Relaxed structures from a DFT study of a single Rh adatom on two layers of pseudomorphic Ru on Rh(111)

They can include metastable forms and reference structures, such as a clean host or a free molecule. Learned potentials proposed many of the starting structures, and made any amorphous part.

A clean slab (Rh48Ru32, net moment 11.7 μB), relaxed in r2SCAN+rVV10 with the first 32 atoms held:
80
Lattice="10.7147 0 0 5.3573 9.2792 0 0 0 24.2" pbc="T T F"
Rh 1.339 0.773 2
Rh 4.018 0.773 2
Rh 6.697 0.773 2
Rh 9.375 0.773 2
Rh 2.679 3.093 2
Rh 5.357 3.093 2
Rh 8.036 3.093 2
Rh 10.715 3.093 2
Rh 4.018 5.413 2
Rh 6.697 5.413 2
Rh 9.375 5.413 2
Rh 12.054 5.413 2
Rh 5.357 7.733 2
Rh 8.036 7.733 2
Rh 10.715 7.733 2
Rh 13.393 7.733 2
Rh 2.679 1.546 4.187
Rh 5.357 1.546 4.187
Rh 8.036 1.546 4.187
Rh 10.715 1.546 4.187
Rh 4.018 3.866 4.187
Rh 6.697 3.866 4.187
Rh 9.375 3.866 4.187
Rh 12.054 3.866 4.187
Rh 5.357 6.186 4.187
Rh 8.036 6.186 4.187
Rh 10.715 6.186 4.187
Rh 13.393 6.186 4.187
Rh 6.697 8.506 4.187
Rh 9.375 8.506 4.187
Rh 12.054 8.506 4.187
Rh 14.733 8.506 4.187
Rh 0 0 6.395
Rh 2.679 0 6.395
Rh 5.357 0 6.395
Rh 8.036 0 6.395
Rh 1.339 2.32 6.395
Rh 4.018 2.32 6.395
Rh 6.697 2.32 6.395
Rh 9.375 2.32 6.395
Rh 2.679 4.639 6.395
Rh 5.357 4.639 6.395
Rh 8.036 4.639 6.395
Rh 10.715 4.639 6.395
Rh 4.018 6.959 6.395
Rh 6.697 6.959 6.395
Rh 9.375 6.959 6.395
Rh 12.054 6.959 6.395
Ru 1.339 0.773 8.594
Ru 4.018 0.773 8.594
Ru 6.697 0.773 8.594
Ru 9.375 0.773 8.594
Ru 2.679 3.093 8.594
Ru 5.357 3.093 8.594
Ru 8.036 3.093 8.594
Ru 10.715 3.093 8.594
Ru 4.018 5.413 8.594
Ru 6.697 5.413 8.594
Ru 9.375 5.413 8.594
Ru 12.054 5.413 8.594
Ru 5.357 7.733 8.594
Ru 8.036 7.733 8.594
Ru 10.715 7.733 8.594
Ru 13.393 7.733 8.594
Ru 2.679 1.546 10.653
Ru 5.357 1.546 10.653
Ru 8.036 1.546 10.653
Ru 10.715 1.546 10.653
Ru 4.018 3.866 10.653
Ru 6.697 3.866 10.653
Ru 9.375 3.866 10.653
Ru 12.054 3.866 10.653
Ru 5.357 6.186 10.653
Ru 8.036 6.186 10.653
Ru 10.715 6.186 10.653
Ru 13.393 6.186 10.653
Ru 6.697 8.506 10.653
Ru 9.375 8.506 10.653
Ru 12.054 8.506 10.653
Ru 14.733 8.506 10.653

A clean slab (Rh48Ru32), relaxed in PBEsol with the first 32 atoms held:
80
Lattice="10.692 0 0 5.346 9.2596 0 0 0 24.1489" pbc="T T F"
Rh 1.337 0.771 1.996
Rh 4.01 0.771 1.996
Rh 6.683 0.771 1.996
Rh 9.355 0.771 1.996
Rh 2.673 3.086 1.996
Rh 5.346 3.086 1.996
Rh 8.019 3.086 1.996
Rh 10.692 3.086 1.996
Rh 4.01 5.401 1.996
Rh 6.683 5.401 1.996
Rh 9.355 5.401 1.996
Rh 12.028 5.401 1.996
Rh 5.346 7.716 1.996
Rh 8.019 7.716 1.996
Rh 10.692 7.716 1.996
Rh 13.365 7.716 1.996
Rh 2.673 1.543 4.178
Rh 5.346 1.543 4.178
Rh 8.019 1.543 4.178
Rh 10.692 1.543 4.178
Rh 4.01 3.858 4.178
Rh 6.683 3.858 4.178
Rh 9.355 3.858 4.178
Rh 12.028 3.858 4.178
Rh 5.346 6.173 4.178
Rh 8.019 6.173 4.178
Rh 10.692 6.173 4.178
Rh 13.365 6.173 4.178
Rh 6.683 8.488 4.178
Rh 9.355 8.488 4.178
Rh 12.028 8.488 4.178
Rh 14.701 8.488 4.178
Rh 0 0 6.378
Rh 2.673 0 6.378
Rh 5.346 0 6.378
Rh 8.019 0 6.378
Rh 1.337 2.315 6.378
Rh 4.01 2.315 6.378
Rh 6.683 2.315 6.378
Rh 9.356 2.315 6.378
Rh 2.673 4.63 6.378
Rh 5.346 4.63 6.378
Rh 8.019 4.63 6.378
Rh 10.692 4.63 6.378
Rh 4.01 6.945 6.378
Rh 6.683 6.945 6.378
Rh 9.356 6.945 6.378
Rh 12.028 6.945 6.378
Ru 1.337 0.771 8.57
Ru 4.01 0.771 8.57
Ru 6.683 0.771 8.57
Ru 9.355 0.771 8.57
Ru 2.673 3.086 8.57
Ru 5.346 3.086 8.57
Ru 8.019 3.086 8.57
Ru 10.692 3.086 8.57
Ru 4.01 5.401 8.57
Ru 6.683 5.401 8.57
Ru 9.355 5.401 8.57
Ru 12.028 5.401 8.57
Ru 5.346 7.716 8.57
Ru 8.019 7.716 8.57
Ru 10.692 7.716 8.57
Ru 13.365 7.716 8.57
Ru 2.673 1.543 10.629
Ru 5.346 1.543 10.629
Ru 8.019 1.543 10.629
Ru 10.692 1.543 10.629
Ru 4.01 3.858 10.629
Ru 6.683 3.858 10.629
Ru 9.355 3.858 10.629
Ru 12.028 3.858 10.629
Ru 5.346 6.173 10.629
Ru 8.019 6.173 10.629
Ru 10.692 6.173 10.629
Ru 13.365 6.173 10.629
Ru 6.683 8.488 10.629
Ru 9.355 8.488 10.629
Ru 12.028 8.488 10.629
Ru 14.701 8.488 10.629

A clean slab (Rh48Ru32), relaxed in RPBE with the first 32 atoms held:
80
Lattice="10.9002 0 0 5.4501 9.4399 0 0 0 24.6191" pbc="T T F"
Rh 1.363 0.787 2.035
Rh 4.088 0.787 2.035
Rh 6.813 0.787 2.035
Rh 9.538 0.787 2.035
Rh 2.725 3.147 2.035
Rh 5.45 3.147 2.035
Rh 8.175 3.147 2.035
Rh 10.9 3.147 2.035
Rh 4.088 5.506 2.035
Rh 6.813 5.506 2.035
Rh 9.538 5.506 2.035
Rh 12.263 5.506 2.035
Rh 5.45 7.867 2.035
Rh 8.175 7.867 2.035
Rh 10.9 7.867 2.035
Rh 13.625 7.867 2.035
Rh 2.725 1.573 4.26
Rh 5.45 1.573 4.26
Rh 8.175 1.573 4.26
Rh 10.9 1.573 4.26
Rh 4.088 3.933 4.26
Rh 6.813 3.933 4.26
Rh 9.538 3.933 4.26
Rh 12.263 3.933 4.26
Rh 5.45 6.293 4.26
Rh 8.175 6.293 4.26
Rh 10.9 6.293 4.26
Rh 13.625 6.293 4.26
Rh 6.813 8.653 4.26
Rh 9.538 8.653 4.26
Rh 12.263 8.653 4.26
Rh 14.988 8.653 4.26
Rh 0 0 6.503
Rh 2.725 0 6.503
Rh 5.45 0 6.503
Rh 8.175 0 6.503
Rh 1.363 2.36 6.503
Rh 4.088 2.36 6.503
Rh 6.813 2.36 6.503
Rh 9.538 2.36 6.503
Rh 2.725 4.72 6.503
Rh 5.45 4.72 6.503
Rh 8.175 4.72 6.503
Rh 10.9 4.72 6.503
Rh 4.088 7.08 6.503
Rh 6.813 7.08 6.503
Rh 9.538 7.08 6.503
Rh 12.263 7.08 6.503
Ru 1.363 0.787 8.736
Ru 4.088 0.787 8.736
Ru 6.813 0.787 8.736
Ru 9.538 0.787 8.736
Ru 2.725 3.147 8.736
Ru 5.45 3.147 8.736
Ru 8.175 3.147 8.736
Ru 10.9 3.147 8.736
Ru 4.088 5.506 8.736
Ru 6.813 5.506 8.736
Ru 9.538 5.506 8.736
Ru 12.263 5.506 8.736
Ru 5.45 7.867 8.736
Ru 8.175 7.867 8.736
Ru 10.9 7.867 8.736
Ru 13.625 7.867 8.736
Ru 2.725 1.573 10.816
Ru 5.45 1.573 10.816
Ru 8.175 1.573 10.816
Ru 10.9 1.573 10.816
Ru 4.088 3.933 10.816
Ru 6.813 3.933 10.816
Ru 9.538 3.933 10.816
Ru 12.263 3.933 10.816
Ru 5.45 6.293 10.816
Ru 8.175 6.293 10.816
Ru 10.9 6.293 10.816
Ru 13.625 6.293 10.816
Ru 6.813 8.653 10.816
Ru 9.538 8.653 10.816
Ru 12.263 8.653 10.816
Ru 14.988 8.653 10.816
